Relaxed surfaces of GaInS2 (R3m)

Miller indices refer to the conventional cell with roughly a = 3.7 Å, c = 23.6 Å. A slab's termination, or an adsorbate's site, needn't be the most stable one. Unless it was free, the lattice is the bulk crystal's, which may come from another functional.

A (0001) slab (2 Ga, 2 In and 4 S atoms), relaxed in r2SCAN+rVV10 with the first 4 atoms held:
8
Lattice="3.7139 0 0 -1.8569 3.2163 0 0 0 27.2204" pbc="T T F"
In 1.857 1.072 10.796
S 0 0 12.061
S 0 2.144 15.159
Ga 0 0 16.167
S 0 0 7.157
Ga 1.857 1.072 8.175
In 0 0 18.785
S 0 2.144 20.045

A (11-20) slab (7 Ga, 7 In and 14 S atoms), relaxed in r2SCAN+rVV10:
28
Lattice="6.4326 0 0 2.1442 7.9889 0 0 0 25.4817" pbc="T T F"
S 2.21 3.701 6.741
In 6.659 2.517 7.277
S 4.252 6.875 7.35
Ga 2.364 7.918 7.666
In 3.176 2.696 8.811
S 5.357 3.914 8.863
Ga 3.131 0.066 9.029
S 7.388 6.954 9.172
In 6.394 2.723 10.849
S 2.142 3.929 10.787
Ga 6.383 0.091 10.947
S 4.232 7.096 10.944
Ga 3.151 0.145 12.741
In 3.177 2.753 12.741
S 5.354 3.989 12.741
S 7.428 7.073 12.741
Ga 6.383 0.091 14.535
S 4.232 7.096 14.537
In 6.394 2.723 14.632
S 2.142 3.929 14.694
S 7.388 6.954 16.309
Ga 3.131 0.066 16.453
S 5.357 3.914 16.619
In 3.176 2.696 16.671
Ga 2.364 7.918 17.816
S 4.252 6.875 18.132
In 6.659 2.517 18.205
S 2.21 3.701 18.741

A (0 1 -1 11) slab (7 Ga, 7 In and 14 S atoms), relaxed in r2SCAN+rVV10 with the first 12 atoms held:
28
Lattice="3.7139 0 0 1.8569 14.2443 0 0 0 27.4091" pbc="T T F"
S 3.714 3.081 10.778
Ga 1.857 4.534 11.011
In 3.714 8.665 11.375
S 1.857 0.418 12.582
Ga 3.714 1.871 12.815
S 1.857 8.487 13.024
In 1.857 6.002 13.179
S 1.857 11.999 14.385
Ga 3.714 13.452 14.619
S 3.714 5.824 14.827
In 3.714 3.339 14.983
S 1.857 3.161 16.631
S 3.714 8.167 7.15
Ga 1.857 9.424 7.908
S 1.857 13.58 8.194
In 1.857 1.233 8.252
S 1.857 5.633 8.937
Ga 3.714 7.048 9.27
In 1.857 11.585 9.499
S 3.714 11.189 11.099
S 3.714 9.416 16.319
Ga 1.857 10.811 16.399
In 1.857 0.615 16.883
S 3.714 0.368 18.55
In 1.857 12.079 18.624
Ga 3.714 9.027 18.742
S 1.857 7.859 19.146
S 3.714 11.087 19.945

A (01-18) slab (7 Ga, 7 In and 14 S atoms), relaxed in r2SCAN+rVV10 with the first 10 atoms held:
28
Lattice="3.7139 0 0 0 11.7211 0 0 0 29.1496" pbc="T T F"
S 0 3.202 11.824
Ga 1.857 4.673 11.831
S 1.857 8.889 13.211
In 1.857 6.458 13.747
S 1.857 0.848 14.016
Ga 0 2.32 14.023
S 0 6.536 15.403
In 0 4.104 15.939
S 0 10.216 16.208
Ga 1.857 11.688 16.215
In 0 3.342 7.425
S 0 7.698 7.455
S 1.857 1.477 7.644
Ga 1.857 9.015 8.055
In 1.857 11.399 9.22
S 1.857 5.497 9.64
Ga 0 6.976 9.741
S 0 11.352 10.881
In 0 8.92 11.554
S 1.857 4.088 17.6
In 1.857 1.643 18.261
Ga 0 9.322 18.358
S 1.857 7.938 18.506
S 0 1.658 19.949
In 0 10.896 20.396
Ga 1.857 7.887 20.948
S 0 6.794 21.529
S 1.857 10.1 21.84
